Relaxed point defects in Pd2TiAl (Fm-3m)

Each is one defect in a periodic cell, named by the atoms that it adds and removes. Nearby atoms may have rearranged, and its site needn't be the most stable one. Unless it was free, the lattice is the bulk crystal's, which may come from another functional.

One Pd vacancy (Al16Pd31Ti16), relaxed in r2SCAN:
63
Lattice="-6.2107 6.2107 -6.2107 6.2107 6.2107 -6.2107 6.2107 -6.2107 -6.2107" pbc="T T T"
Ti 6.21 3.122 -15.526
Ti 3.122 6.21 -15.526
Al 6.196 6.196 -15.512
Pd 4.68 1.585 -13.996
Pd 1.585 4.68 -13.996
Pd 1.553 1.553 -13.932
Pd 4.621 4.621 -13.937
Al 9.312 0.001 -12.42
Al 6.214 3.104 -12.42
Al 3.104 6.214 -12.42
Al 0.001 9.312 -12.42
Ti 0.08 0.08 -12.341
Ti 3.025 3.025 -12.341
Pd 1.553 -1.511 -10.869
Pd -1.511 1.553 -10.869
Pd 4.616 1.553 -10.869
Pd 7.763 1.553 -10.869
Pd 1.553 4.616 -10.869
Pd 4.68 4.68 -10.901
Pd 1.553 7.763 -10.869
Pd 4.68 -1.574 -10.837
Pd -1.574 4.68 -10.837
Ti 3.025 0.08 -9.396
Ti 0.08 3.025 -9.396
Ti 6.21 -3.105 -9.299
Al 6.214 0.001 -9.317
Al 3.12 3.12 -9.301
Ti 6.194 3.106 -9.315
Al 9.312 3.104 -9.317
Ti -3.105 6.21 -9.299
Al 0.001 6.214 -9.317
Ti 3.106 6.194 -9.315
Al 3.104 9.312 -9.317
Pd 4.621 -1.516 -7.8
Pd 1.553 1.553 -7.805
Pd 7.763 1.553 -7.763
Pd -1.516 4.621 -7.8
Pd 7.731 4.636 -7.785
Pd 4.636 7.731 -7.785
Pd 1.553 7.763 -7.763
Pd 1.585 -1.574 -7.742
Pd 4.68 1.521 -7.742
Pd -1.574 1.585 -7.742
Pd 1.521 4.68 -7.742
Pd 4.695 4.695 -7.727
Ti 3.122 -3.105 -6.211
Al 6.196 -3.09 -6.226
Ti -0.001 -0.001 -6.228
Al 3.104 0.001 -6.207
Ti 6.21 -0.017 -6.211
Ti -3.105 3.122 -6.211
Al 0.001 3.104 -6.207
Ti 3.106 3.106 -6.228
Al -3.09 6.196 -6.226
Ti -0.017 6.21 -6.211
Pd 1.553 -1.553 -4.658
Pd -1.553 1.553 -4.658
Pd 1.553 1.553 -4.658
Pd 4.658 1.553 -4.658
Pd 4.636 4.636 -4.69
Pd 1.553 4.658 -4.658
Al 0.001 0.001 -3.109
Al 3.104 3.104 -3.109

One Ti vacancy (Al16Pd32Ti15), relaxed in r2SCAN:
63
Lattice="-6.2107 6.2107 -6.2107 6.2107 6.2107 -6.2107 6.2107 -6.2107 -6.2107" pbc="T T T"
Pd 4.661 4.661 -13.978
Ti 3.095 3.095 -12.421
Al 6.211 3.105 -12.421
Al 3.105 6.211 -12.421
Pd 4.654 1.55 -10.872
Pd 7.767 1.55 -10.872
Pd 1.55 4.654 -10.872
Pd 4.661 4.661 -10.865
Pd 1.55 7.767 -10.872
Pd 1.591 1.591 -10.83
Al 0 0 -9.366
Ti 3.095 0 -9.326
Al 6.211 0 -9.316
Ti 9.326 0 -9.326
Ti 0 3.095 -9.326
Al 3.105 3.105 -9.316
Ti 6.211 3.116 -9.306
Al 0 6.211 -9.316
Ti 3.116 6.211 -9.306
Ti 0 9.326 -9.326
Pd 4.661 -1.557 -7.76
Pd 7.76 -1.557 -7.76
Pd 1.55 -1.55 -7.767
Pd -1.55 1.55 -7.767
Pd 1.55 1.55 -7.767
Pd 4.661 1.557 -7.76
Pd 7.76 1.557 -7.76
Pd 4.62 4.62 -7.802
Pd -1.557 4.661 -7.76
Pd 1.557 4.661 -7.76
Pd -1.557 7.76 -7.76
Pd 1.557 7.76 -7.76
Al 6.211 -3.155 -6.211
Ti 3.116 -3.116 -6.211
Ti 0 0 -6.211
Al 3.105 0 -6.211
Ti 6.211 0 -6.211
Ti -3.116 3.116 -6.211
Al 0 3.105 -6.211
Ti 3.116 3.116 -6.211
Al 6.211 3.155 -6.211
Al -3.155 6.211 -6.211
Ti 0 6.211 -6.211
Al 3.155 6.211 -6.211
Pd 4.661 -1.557 -4.661
Pd 1.55 -1.55 -4.654
Pd -1.55 1.55 -4.654
Pd 1.55 1.55 -4.654
Pd 4.661 1.557 -4.661
Pd -1.557 4.661 -4.661
Pd 1.557 4.661 -4.661
Pd 4.62 -4.62 -4.62
Pd -4.62 4.62 -4.62
Pd 4.62 4.62 -4.62
Al 3.105 -3.105 -3.105
Al 0 0 -3.055
Ti 3.095 0 -3.095
Al -3.105 3.105 -3.105
Ti 0 3.095 -3.095
Al 3.105 3.105 -3.105
Pd 1.591 -1.591 -1.591
Pd -1.591 1.591 -1.591
Pd 1.591 1.591 -1.591

One Al vacancy (Al15Pd32Ti16), relaxed in r2SCAN:
63
Lattice="-6.2107 6.2107 -6.2107 6.2107 6.2107 -6.2107 6.2107 -6.2107 -6.2107" pbc="T T T"
Pd 1.555 1.555 -13.972
Pd 4.655 1.555 -13.972
Pd 1.555 4.655 -13.972
Pd 4.655 4.655 -13.972
Al 3.105 0.005 -12.417
Al 0.005 3.105 -12.417
Ti 3.105 3.105 -12.383
Al 6.206 3.105 -12.417
Al 3.105 6.206 -12.417
Pd 1.555 -1.551 -10.866
Pd 4.655 -1.551 -10.866
Pd -1.551 1.555 -10.866
Pd 1.571 1.571 -10.851
Pd 4.64 1.571 -10.851
Pd 7.761 1.555 -10.866
Pd 1.571 4.64 -10.851
Pd 4.64 4.64 -10.851
Pd -1.551 4.655 -10.866
Pd 7.761 4.655 -10.866
Pd 1.555 7.761 -10.866
Pd 4.655 7.761 -10.866
Al 0.005 0.005 -9.316
Ti 3.105 0.038 -9.316
Al 6.206 0.005 -9.316
Ti 9.316 0 -9.316
Ti 0.038 3.105 -9.316
Ti 6.173 3.105 -9.316
Al 0.005 6.206 -9.316
Ti 3.105 6.173 -9.316
Al 6.206 6.206 -9.316
Ti 0 9.316 -9.316
Pd 1.555 -1.551 -7.766
Pd 4.655 -1.551 -7.766
Pd -1.551 1.555 -7.766
Pd 1.571 1.571 -7.781
Pd 4.64 1.571 -7.781
Pd 7.761 1.555 -7.766
Pd 1.571 4.64 -7.781
Pd 4.64 4.64 -7.781
Pd -1.551 4.655 -7.766
Pd 7.761 4.655 -7.766
Pd 1.555 7.761 -7.766
Pd 4.655 7.761 -7.766
Ti 3.105 -3.105 -6.211
Ti 0 0 -6.211
Al 3.105 0.005 -6.215
Ti 6.211 0 -6.211
Ti -3.105 3.105 -6.211
Al 0.005 3.105 -6.215
Ti 3.105 3.105 -6.249
Al 6.206 3.105 -6.215
Ti 0 6.211 -6.211
Al 3.105 6.206 -6.215
Pd 1.555 1.555 -4.66
Pd 4.655 1.555 -4.66
Pd 1.555 4.655 -4.66
Pd 4.655 4.655 -4.66
Al 3.105 -3.105 -3.105
Ti 3.105 0 -3.105
Al -3.105 3.105 -3.105
Ti 0 3.105 -3.105
Al 3.105 3.105 -3.105
Ti 0 0 0
